Relaxed crystal structures

Al2O3 (C2/m), relaxed in PBE:
{"group": "C2/m", "cell": {"a": 11.936, "b": 2.941, "c": 5.671, "beta": 104.02}, "sites": [["Al", "4i", 0.0901, 0, 0.2957], ["Al", "4i", 0.3422, 0, 0.1832], ["O", "4i", 0.1601, 0, 0.6089], ["O", "4i", 0.1736, 0, 0.0676], ["O", "4i", 0.495, 0, 0.7575]]}

Ca2Al2O5 (Ima2), relaxed in PBE:
{"group": "Ima2", "cell": {"a": 14.478, "b": 5.461, "c": 5.282}, "sites": [["Ca", "8c", 0.1076, 0.0259, 0.492], ["Al", "4a", 0, 0, -0.0011], ["Al", "4b", 0.25, 0.9252, 0.9503], ["O", "8c", 0.9893, 0.2524, 0.2479], ["O", "8c", 0.1416, 0.0581, 0.0147], ["O", "4b", 0.25, 0.8636, 0.6137]]}

LiAlO2 (R-3m), relaxed in PBE:
{"group": "R-3m", "cell": {"a": 2.825, "c": 14.35}, "sites": [["Li", "3a", 0, 0, 0], ["Al", "3b", 0, 0, 0.5], ["O", "6c", 0, 0, 0.2384]]}

AlAcO3 (Pm-3m), relaxed in PBE:
{"group": "Pm-3m", "cell": {"a": 3.887}, "sites": [["Ac", "1a", 0, 0, 0], ["Al", "1b", 0.5, 0.5, 0.5], ["O", "3c", 0, 0.5, 0.5]]}

CaAl2ThO6 (Pmn21), relaxed in PBE:
{"group": "Pmn2_1", "cell": {"a": 7.543, "b": 5.365, "c": 5.324}, "sites": [["Th", "2a", 0, 0.7847, 0.994], ["Ca", "2a", 0, 0.2824, 0.5072], ["Al", "4b", 0.7491, 0.7466, 0.5013], ["O", "2a", 0, 0.2355, 0.0676], ["O", "2a", 0, 0.7372, 0.4309], ["O", "4b", 0.7859, 0.0319, 0.7203], ["O", "4b", 0.7137, 0.4633, 0.288]]}

YAlO (P4/nmm), relaxed in PBE:
{"group": "P4/nmm", "origin": 2, "cell": {"a": 3.925, "c": 7.663}, "sites": [["Y", "2c", 0.25, 0.25, 0.14], ["O", "2a", 0.75, 0.25, 0], ["Al", "2b", 0.75, 0.25, 0.5]]}
